Relaxed structures: R3m Ga3PO7(11-20) on P42/mnm SnO2(100)

2 cells of Ga3PO7(11-20) on 4 of SnO2(100), with [1-102] along [001]; the film is strained by +0.6% and −1.3% in the plane and +0.6% along its normal. The learned potential PET-MAD placed the film on the substrate, for up to three pairs of terminations. DFT then relaxed up to 6 Å on each side of the interface, with the rest of the substrate held and the rest of the film rigid, and the same atoms of each slab alone.

The interface (30 Ga, 134 O, 10 P and 32 Sn atoms), relaxed in r2SCAN+rVV10:
206
Lattice="-6.4097 0 0 -3.2048 -9.5039 0 0 0 51.84" pbc="T T F"
O -6.411 -7.779 6.534
O -3.206 -7.779 6.534
O -6.411 -3.027 6.534
O -3.206 -3.027 6.534
Sn -8.013 -7.183 7.568
Sn -4.808 -7.183 7.568
Sn -4.808 -2.431 7.568
Sn -1.603 -2.431 7.568
O -6.41 -6.079 8.427
O -3.205 -6.079 8.427
O -6.41 -1.327 8.427
O -3.205 -1.327 8.427
O -8.013 -8.531 9.085
O -4.809 -8.531 9.085
O -4.809 -3.779 9.085
O -1.604 -3.779 9.085
Sn -6.411 -9.499 9.97
Sn -3.206 -9.499 9.97
Sn -6.411 -4.747 9.97
Sn -3.206 -4.747 9.97
O -8.013 -5.681 10.877
O -4.809 -5.681 10.877
O -4.809 -0.93 10.877
O -1.604 -0.93 10.877
O -6.41 -8.053 11.429
O -3.205 -8.053 11.429
O -6.41 -3.301 11.429
O -3.205 -3.301 11.429
Sn -8.012 -7.128 12.342
Sn -4.807 -7.128 12.342
Sn -4.807 -2.376 12.342
Sn -1.602 -2.376 12.342
O -6.41 -6.204 13.265
O -3.205 -6.204 13.265
O -6.41 -1.452 13.265
O -3.205 -1.452 13.265
O -8.012 -8.58 13.794
O -4.807 -8.58 13.794
O -4.807 -3.828 13.794
O -1.602 -3.828 13.794
Sn -6.41 -4.752 14.718
Sn -3.205 -4.752 14.718
Sn -3.205 0 14.718
Sn 0 0 14.718
O -8.012 -5.676 15.641
O -4.807 -5.676 15.641
O -4.807 -0.923 15.641
O -1.602 -0.923 15.641
O -6.41 -8.052 16.17
O -3.205 -8.052 16.17
O -6.41 -3.3 16.17
O -3.205 -3.3 16.17
Sn -8.012 -7.128 17.093
Sn -4.807 -7.128 17.093
Sn -4.807 -2.376 17.093
Sn -1.602 -2.376 17.093
O -6.41 -6.204 18.017
O -3.205 -6.204 18.017
O -6.41 -1.452 18.017
O -3.205 -1.452 18.017
O -8.012 -8.58 18.546
O -4.807 -8.58 18.546
O -4.807 -3.828 18.546
O -1.602 -3.828 18.546
Sn -6.41 -4.752 19.47
Sn -3.205 -4.752 19.47
Sn -3.205 0 19.47
Sn 0 0 19.47
O -7.998 -5.698 20.331
O -4.827 -5.676 20.352
O -4.8 -0.954 20.367
O -1.603 -0.958 20.382
O -3.212 -8.064 20.933
O -6.419 -3.336 20.945
O -6.399 -8.06 20.962
O -3.2 -3.385 21.021
Sn -8.038 -7.103 21.812
Sn -4.801 -7.045 21.844
Sn -4.835 -2.395 21.84
Sn -1.557 -2.399 21.882
O -3.193 -6.006 22.569
O -3.193 -1.479 22.672
O -6.374 -1.347 22.689
O -6.479 -6.159 22.756
O -4.712 -8.398 23.337
O -7.93 -8.488 23.361
O -5.038 -3.731 23.448
O -1.559 -3.713 23.54
Sn -3.063 -0.028 24.024
Sn -3.352 -4.551 24.131
Sn -9.515 -9.489 24.276
Sn -6.562 -5.076 24.455
O -4.694 -5.997 24.808
O -4.615 -0.95 24.981
O -1.536 -0.834 24.977
O -2.082 -5.754 25.082
O -9.106 -8.329 25.995
Ga -3.473 -6.683 26.044
O -3.863 -3.589 26.071
O -6.465 -5.416 26.453
Ga -4.286 -1.871 26.52
O -2.655 -1.246 27.117
O -3.834 -6.05 27.739
O -5.597 -1.312 27.732
Ga -8.83 -8.96 27.81
O -4.483 -8.603 27.77
P -6.85 -4.833 27.811
O -1.726 -4.037 27.781
Ga -3.597 -4.232 27.859
O -6.92 -8.716 28.025
O -5.668 -3.888 28.123
P -2.451 -0.073 28.071
O -6.842 -5.922 28.863
O -3.776 -2.969 29.228
O -8.908 -7.867 29.328
Ga -4.192 -7.095 29.311
Ga -5.609 -2.401 29.346
O -2.027 -0.675 29.408
Ga -7.387 -7.139 30.184
Ga -2.406 -2.302 30.231
O -5.595 -7.713 30.333
O -7.119 -3.06 30.265
O -3.632 -5.683 30.444
O -5.218 -0.976 30.48
Ga -5.433 -8.954 31.751
O -3.566 -8.94 31.752
O -7.545 -8.56 31.75
O -7.414 -6.022 31.752
P -3.853 -4.93 31.753
Ga -7.035 -4.202 31.751
O -5.168 -4.188 31.752
O -2.738 -3.808 31.75
O -2.607 -1.27 31.752
P -5.456 -0.178 31.753
O -3.633 -5.736 33.013
O -5.236 -0.984 33.013
O -5.586 -7.846 33.267
Ga -7.33 -7.112 33.297
O -7.189 -3.094 33.267
Ga -2.523 -2.36 33.297
O -8.791 -7.843 34.206
Ga -4.126 -7.112 34.176
O -3.983 -3.091 34.206
Ga -5.728 -2.36 34.176
O -6.841 -5.742 34.466
O -2.033 -0.99 34.466
Ga -8.638 -8.954 35.72
O -6.771 -8.94 35.722
O -4.34 -8.56 35.72
O -4.209 -6.022 35.722
P -7.058 -4.93 35.722
Ga -3.83 -4.202 35.72
O -1.964 -4.188 35.722
O -5.943 -3.808 35.72
O -5.811 -1.27 35.722
P -2.251 -0.178 35.722
O -6.838 -5.736 36.983
O -2.031 -0.984 36.983
O -8.791 -7.846 37.237
O -3.984 -3.094 37.237
Ga -4.125 -7.112 37.266
Ga -5.728 -2.36 37.266
Ga -7.331 -7.112 38.146
Ga -2.523 -2.36 38.146
O -5.586 -7.843 38.176
O -7.188 -3.091 38.176
O -3.636 -5.742 38.435
O -5.238 -0.99 38.435
Ga -5.433 -8.954 39.69
O -3.566 -8.94 39.691
O -7.545 -8.56 39.689
O -7.414 -6.022 39.691
P -3.853 -4.93 39.692
Ga -7.035 -4.202 39.69
O -5.168 -4.188 39.691
O -2.738 -3.808 39.689
O -2.607 -1.27 39.691
P -5.456 -0.178 39.692
O -3.554 -5.777 40.902
O -5.156 -1.025 40.902
O -5.61 -7.792 41.164
O -7.212 -3.04 41.164
Ga -7.386 -7.115 41.261
Ga -2.579 -2.363 41.261
Ga -4.097 -7.13 42.037
Ga -5.699 -2.378 42.037
O -8.799 -7.935 42.258
O -3.992 -3.183 42.258
O -7.173 -5.8 42.555
O -2.366 -1.048 42.555
O -4.265 -5.871 43.427
O -5.868 -1.119 43.427
O -4.835 -8.529 43.645
O -6.438 -3.777 43.645
Ga -8.628 -8.846 43.944
P -7.134 -5.163 43.941
Ga -3.821 -4.094 43.944
P -2.327 -0.411 43.941
O -6.901 -9.491 44.505
O -2.094 -4.739 44.505
Ga -4.599 -7.04 44.802
Ga -6.202 -2.288 44.802
O -6.359 -6.045 44.964
O -1.552 -1.293 44.964
O -3.003 -7.832 45.28
O -4.605 -3.08 45.28

The strained slab of R3m Ga3PO7(11-20) alone (30 Ga, 70 O and 10 P atoms), relaxed in r2SCAN+rVV10:
110
Lattice="-6.4097 0 0 -3.2048 -9.5039 0 0 0 33.6" pbc="T T F"
O -8.573 -8.205 7.292
O -3.765 -3.453 7.292
O -7.43 -5.474 7.648
O -2.623 -0.723 7.648
Ga -2.493 -6.552 7.705
Ga -4.095 -1.8 7.705
O -3.938 -6.017 8.7
O -5.54 -1.265 8.7
O -4.373 -8.574 8.934
O -5.976 -3.822 8.934
Ga -8.663 -8.955 8.963
P -7.118 -4.841 9.037
Ga -3.856 -4.203 8.963
P -2.311 -0.089 9.036
O -6.805 -8.949 9.516
O -1.998 -4.197 9.515
O -6.606 -5.91 10.011
O -1.8 -1.158 10.011
O -8.826 -7.693 10.326
Ga -4.192 -7.075 10.331
O -4.018 -2.941 10.326
Ga -5.794 -2.323 10.331
Ga -7.298 -7.155 11.261
Ga -2.491 -2.403 11.261
O -5.521 -7.767 11.404
O -7.123 -3.015 11.404
O -3.655 -5.682 11.482
O -5.257 -0.93 11.482
Ga -5.429 -8.968 12.794
O -3.563 -8.954 12.796
O -7.542 -8.574 12.794
O -7.41 -6.036 12.796
P -3.85 -4.944 12.796
Ga -7.032 -4.216 12.794
O -5.165 -4.202 12.796
O -2.734 -3.822 12.794
O -2.603 -1.284 12.796
P -5.452 -0.192 12.796
O -3.63 -5.749 14.056
O -5.232 -0.998 14.056
O -5.583 -7.86 14.311
Ga -7.327 -7.126 14.34
O -7.185 -3.108 14.311
Ga -2.519 -2.374 14.34
O -8.787 -7.857 15.249
Ga -4.122 -7.126 15.22
O -3.98 -3.105 15.249
Ga -5.725 -2.374 15.22
O -6.837 -5.755 15.509
O -2.03 -1.004 15.509
Ga -8.634 -8.968 16.764
O -6.767 -8.954 16.765
O -4.337 -8.574 16.763
O -4.205 -6.036 16.765
P -7.055 -4.944 16.766
Ga -3.827 -4.216 16.764
O -1.96 -4.202 16.765
O -5.939 -3.822 16.763
O -5.808 -1.284 16.765
P -2.247 -0.192 16.766
O -6.834 -5.749 18.026
O -2.027 -0.998 18.026
O -8.787 -7.86 18.28
Ga -4.122 -7.126 18.31
O -3.98 -3.108 18.28
Ga -5.724 -2.374 18.31
O -5.582 -7.857 19.219
Ga -7.327 -7.126 19.189
O -7.185 -3.105 19.219
Ga -2.52 -2.374 19.189
O -3.632 -5.755 19.479
O -5.235 -1.004 19.479
Ga -5.429 -8.968 20.733
O -3.563 -8.954 20.735
O -7.542 -8.574 20.733
O -7.41 -6.036 20.735
P -3.85 -4.944 20.735
Ga -7.032 -4.216 20.733
O -5.165 -4.202 20.735
O -2.734 -3.822 20.733
O -2.603 -1.284 20.735
P -5.452 -0.192 20.735
O -3.55 -5.791 21.946
O -5.153 -1.039 21.946
O -5.606 -7.806 22.208
O -7.208 -3.054 22.208
Ga -7.382 -7.128 22.304
Ga -2.575 -2.376 22.304
Ga -4.093 -7.144 23.08
Ga -5.696 -2.392 23.08
O -8.796 -7.948 23.301
O -3.989 -3.196 23.301
O -7.17 -5.814 23.598
O -2.363 -1.062 23.598
O -4.262 -5.885 24.471
O -5.864 -1.133 24.471
O -4.832 -8.543 24.689
O -6.434 -3.791 24.689
Ga -8.624 -8.859 24.987
P -7.13 -5.176 24.984
Ga -3.817 -4.107 24.987
P -2.323 -0.425 24.984
O -2.091 -4.752 25.548
O -3.693 0 25.548
Ga -4.596 -7.054 25.846
Ga -6.198 -2.302 25.846
O -6.355 -6.059 26.008
O -1.548 -1.307 26.008
O -2.999 -7.845 26.324
O -4.602 -3.093 26.324

The interface (30 Ga, 134 O, 10 P and 32 Sn atoms), relaxed in r2SCAN+rVV10:
206
Lattice="-6.4097 0 0 -3.2048 -9.5039 0 0 0 53.76" pbc="T T F"
O -6.411 -7.779 7.365
O -3.206 -7.779 7.365
O -6.411 -3.027 7.365
O -3.206 -3.027 7.365
Sn -8.013 -7.183 8.399
Sn -4.808 -7.183 8.399
Sn -4.808 -2.431 8.399
Sn -1.603 -2.431 8.399
O -6.41 -6.079 9.258
O -3.205 -6.079 9.258
O -6.41 -1.327 9.258
O -3.205 -1.327 9.258
O -8.013 -8.531 9.916
O -4.809 -8.531 9.916
O -4.809 -3.779 9.916
O -1.604 -3.779 9.916
Sn -6.411 -9.499 10.801
Sn -3.206 -9.499 10.801
Sn -6.411 -4.747 10.801
Sn -3.206 -4.747 10.801
O -8.013 -5.681 11.709
O -4.809 -5.681 11.709
O -4.809 -0.93 11.709
O -1.604 -0.93 11.709
O -6.41 -8.053 12.26
O -3.205 -8.053 12.26
O -6.41 -3.301 12.26
O -3.205 -3.301 12.26
Sn -8.012 -7.128 13.173
Sn -4.807 -7.128 13.173
Sn -4.807 -2.376 13.173
Sn -1.602 -2.376 13.173
O -6.41 -6.204 14.096
O -3.205 -6.204 14.096
O -6.41 -1.452 14.096
O -3.205 -1.452 14.096
O -8.012 -8.58 14.625
O -4.807 -8.58 14.625
O -4.807 -3.828 14.625
O -1.602 -3.828 14.625
Sn -6.41 -4.752 15.549
Sn -3.205 -4.752 15.549
Sn -3.205 0 15.549
Sn 0 0 15.549
O -8.012 -5.676 16.473
O -4.807 -5.676 16.473
O -4.807 -0.923 16.473
O -1.602 -0.923 16.473
O -6.41 -8.052 17.001
O -3.205 -8.052 17.001
O -6.41 -3.3 17.001
O -3.205 -3.3 17.001
Sn -8.012 -7.128 17.925
Sn -4.807 -7.128 17.925
Sn -4.807 -2.376 17.925
Sn -1.602 -2.376 17.925
O -6.41 -6.204 18.849
O -3.205 -6.204 18.849
O -6.41 -1.452 18.849
O -3.205 -1.452 18.849
O -8.012 -8.58 19.377
O -4.807 -8.58 19.377
O -4.807 -3.828 19.377
O -1.602 -3.828 19.377
Sn -6.41 -4.752 20.301
Sn -3.205 -4.752 20.301
Sn -3.205 0 20.301
Sn 0 0 20.301
O -1.61 -0.947 21.136
O -8.002 -5.691 21.233
O -4.809 -5.702 21.21
O -4.805 -0.945 21.176
O -6.399 -3.313 21.744
O -6.406 -8.083 21.818
O -3.186 -8.091 21.826
O -3.224 -3.342 21.782
Sn -1.599 -2.358 22.591
Sn -7.973 -7.124 22.73
Sn -4.81 -7.114 22.702
Sn -4.84 -2.35 22.682
O -3.198 -1.364 23.404
O -6.467 -1.303 23.413
O -3.184 -6.178 23.543
O -6.377 -6.121 23.652
O -4.781 -3.789 24.163
O -1.53 -3.646 24.163
O -7.995 -8.461 24.349
O -4.856 -8.421 24.291
Sn -3.076 -4.719 24.89
Sn -3.261 -0.203 25.027
Sn -0.068 -0.003 25.052
Sn -6.381 -4.686 25.213
O -4.921 -1.321 25.505
O -1.674 -0.927 25.93
O -8.041 -5.544 25.984
O -4.52 -5.369 26.116
O -6.494 -3.445 26.831
O -9.104 -9.266 27.125
Ga -5.798 -1.687 27.246
O -5.563 -7.085 27.767
Ga -4.2 -5.853 27.84
O -4.051 -2.164 27.797
O -2.557 -4.05 28.589
Ga -7.026 -3.838 28.631
Ga -8.924 -8.539 28.813
O -4.908 -4.328 28.833
O -7.031 -8.698 28.913
O -2.9 -6.678 28.868
P -3.803 -3.177 28.883
O -6.843 -2.039 28.866
O -4.552 -9.054 28.963
P -5.692 -8.015 28.993
O -7.165 -4.984 30.154
O -3.696 -2.516 30.239
O -5.447 -7.198 30.256
Ga -0.947 -0.952 30.33
Ga -2.481 -5.668 30.413
O -5.654 -0.154 30.359
Ga -5.767 -5.677 31.249
Ga -4.194 -0.933 31.223
O -3.981 -5.019 31.296
O -2.423 -0.31 31.32
O -8.422 -7.063 31.515
O -6.865 -2.335 31.51
O -7.583 -8.993 32.775
Ga -5.471 -8.598 32.776
O -3.604 -8.613 32.778
P -8.699 -7.87 32.778
O -5.85 -6.779 32.777
O -5.981 -4.241 32.775
O -2.002 -3.861 32.778
Ga -3.869 -3.847 32.776
P -7.096 -3.119 32.778
O -4.247 -2.027 32.777
O -8.479 -7.065 34.038
O -6.876 -2.313 34.038
Ga -5.766 -5.689 34.322
O -4.022 -4.955 34.293
Ga -4.164 -0.937 34.322
O -2.42 -0.203 34.293
Ga -2.562 -5.689 35.201
O -7.227 -4.958 35.231
Ga -0.959 -0.937 35.201
O -5.624 -0.206 35.231
O -5.276 -7.059 35.491
O -3.674 -2.307 35.491
O -4.378 -8.993 36.745
Ga -8.676 -8.598 36.746
O -6.809 -8.613 36.747
P -5.494 -7.87 36.747
O -2.645 -6.779 36.747
O -2.776 -4.241 36.745
O -5.207 -3.861 36.747
Ga -7.074 -3.847 36.746
P -3.892 -3.119 36.747
O -1.042 -2.027 36.747
O -5.274 -7.065 38.008
O -3.671 -2.313 38.008
Ga -2.561 -5.689 38.292
O -7.227 -4.955 38.262
Ga -0.959 -0.937 38.292
O -5.624 -0.203 38.262
Ga -5.767 -5.689 39.171
O -4.022 -4.958 39.201
Ga -4.164 -0.937 39.171
O -2.419 -0.206 39.201
O -8.481 -7.059 39.461
O -6.879 -2.307 39.461
O -7.583 -8.993 40.715
Ga -5.471 -8.598 40.715
O -3.604 -8.613 40.717
P -8.699 -7.87 40.717
O -5.85 -6.779 40.716
O -5.981 -4.241 40.715
O -2.002 -3.861 40.717
Ga -3.869 -3.847 40.715
P -7.096 -3.119 40.717
O -4.247 -2.027 40.716
O -8.445 -7.034 41.946
O -6.843 -2.282 41.946
Ga -5.816 -5.652 42.248
O -4.038 -5.004 42.222
Ga -4.214 -0.9 42.248
O -2.436 -0.252 42.222
Ga -2.514 -5.677 43.154
O -7.212 -4.84 43.167
Ga -0.912 -0.925 43.154
O -5.609 -0.089 43.167
O -5.796 -7.045 43.578
O -4.193 -2.293 43.578
O -4.352 -8.865 44.515
O -2.75 -4.113 44.515
Ga -8.919 -8.411 44.678
P -5.589 -8.032 44.691
O -2.53 -6.661 44.662
Ga -7.317 -3.659 44.678
P -3.987 -3.28 44.691
O -0.927 -1.909 44.662
O -6.744 -9.05 44.794
O -5.142 -4.298 44.794
Ga -5.95 -5.551 45.974
Ga -4.347 -0.799 45.974
O -5.487 -7.257 46.056
O -3.885 -2.505 46.056
O -8.812 -9.216 46.37
O -7.209 -4.464 46.37

The strained slab of R3m Ga3PO7(11-20) alone (30 Ga, 70 O and 10 P atoms), relaxed in r2SCAN+rVV10:
110
Lattice="-6.4097 0 0 -3.2048 -9.5039 0 0 0 33.6" pbc="T T F"
O -6.765 -3.401 7.051
O -9.135 -9.479 7.254
Ga -6.225 -1.711 7.468
O -5.324 -6.956 7.718
O -4.314 -2.113 7.898
Ga -4.179 -5.728 8.429
O -2.823 -4.113 8.606
Ga -8.875 -8.624 8.822
Ga -7.235 -3.812 8.773
O -6.988 -8.448 8.927
P -5.621 -7.859 8.974
P -3.975 -3.083 8.975
O -4.532 -8.92 9.131
O -2.775 -6.696 9.085
O -5.101 -4.221 9.078
O -0.831 -2.009 9.127
O -5.372 -6.876 10.154
O -3.689 -2.455 10.328
O -7.274 -4.875 10.384
Ga -0.965 -0.87 10.537
O -5.616 -0.155 10.463
Ga -2.488 -5.694 10.663
Ga -5.822 -5.612 11.431
Ga -4.197 -0.926 11.386
O -3.998 -4.997 11.486
O -2.449 -0.204 11.469
O -8.371 -7.058 11.718
O -6.851 -2.263 11.738
O -7.576 -8.975 12.962
Ga -5.464 -8.581 12.963
O -3.597 -8.595 12.964
P -8.691 -7.853 12.964
O -5.842 -6.761 12.964
O -5.973 -4.223 12.962
Ga -3.861 -3.829 12.963
O -1.994 -3.843 12.964
P -7.089 -3.101 12.964
O -4.24 -2.009 12.964
O -8.471 -7.048 14.225
O -6.869 -2.296 14.225
Ga -5.759 -5.671 14.509
O -4.014 -4.937 14.479
Ga -4.156 -0.919 14.509
O -2.412 -0.185 14.479
Ga -2.554 -5.671 15.388
O -7.219 -4.94 15.418
Ga -0.952 -0.919 15.388
O -5.617 -0.188 15.418
O -5.269 -7.042 15.678
O -3.666 -2.289 15.678
O -4.371 -8.975 16.932
Ga -8.668 -8.581 16.932
O -6.802 -8.595 16.934
P -5.487 -7.853 16.934
O -2.637 -6.761 16.933
O -2.769 -4.223 16.932
Ga -7.066 -3.829 16.932
O -5.199 -3.843 16.934
P -3.884 -3.101 16.934
O -1.035 -2.009 16.933
O -5.266 -7.048 18.194
O -3.664 -2.296 18.194
O -7.219 -4.937 18.449
O -5.617 -0.185 18.449
Ga -2.554 -5.671 18.478
Ga -0.951 -0.919 18.478
Ga -5.759 -5.671 19.358
O -4.014 -4.94 19.387
Ga -4.157 -0.919 19.358
O -2.412 -0.188 19.387
O -8.474 -7.042 19.647
O -6.871 -2.289 19.647
O -7.576 -8.975 20.901
Ga -5.464 -8.581 20.902
O -3.597 -8.595 20.903
P -8.691 -7.853 20.904
O -5.842 -6.761 20.903
O -5.973 -4.223 20.901
Ga -3.861 -3.829 20.902
O -1.994 -3.843 20.903
P -7.089 -3.101 20.904
O -4.24 -2.009 20.903
O -8.438 -7.017 22.132
O -6.836 -2.265 22.132
Ga -5.809 -5.634 22.434
O -4.03 -4.987 22.409
Ga -4.206 -0.882 22.434
O -2.428 -0.235 22.409
Ga -2.507 -5.659 23.34
Ga -0.904 -0.907 23.34
O -7.204 -4.823 23.354
O -5.602 -0.071 23.354
O -5.788 -7.028 23.765
O -4.186 -2.276 23.765
O -4.344 -8.848 24.701
O -2.742 -4.096 24.701
O -2.522 -6.643 24.849
O -0.92 -1.891 24.849
Ga -8.912 -8.393 24.864
P -5.582 -8.014 24.878
Ga -7.31 -3.641 24.864
P -3.979 -3.262 24.878
O -6.737 -9.033 24.98
O -5.134 -4.281 24.98
O -5.48 -7.24 26.242
Ga -5.942 -5.534 26.16
O -3.877 -2.488 26.242
Ga -4.34 -0.782 26.16
O -8.804 -9.199 26.557
O -7.202 -4.447 26.557
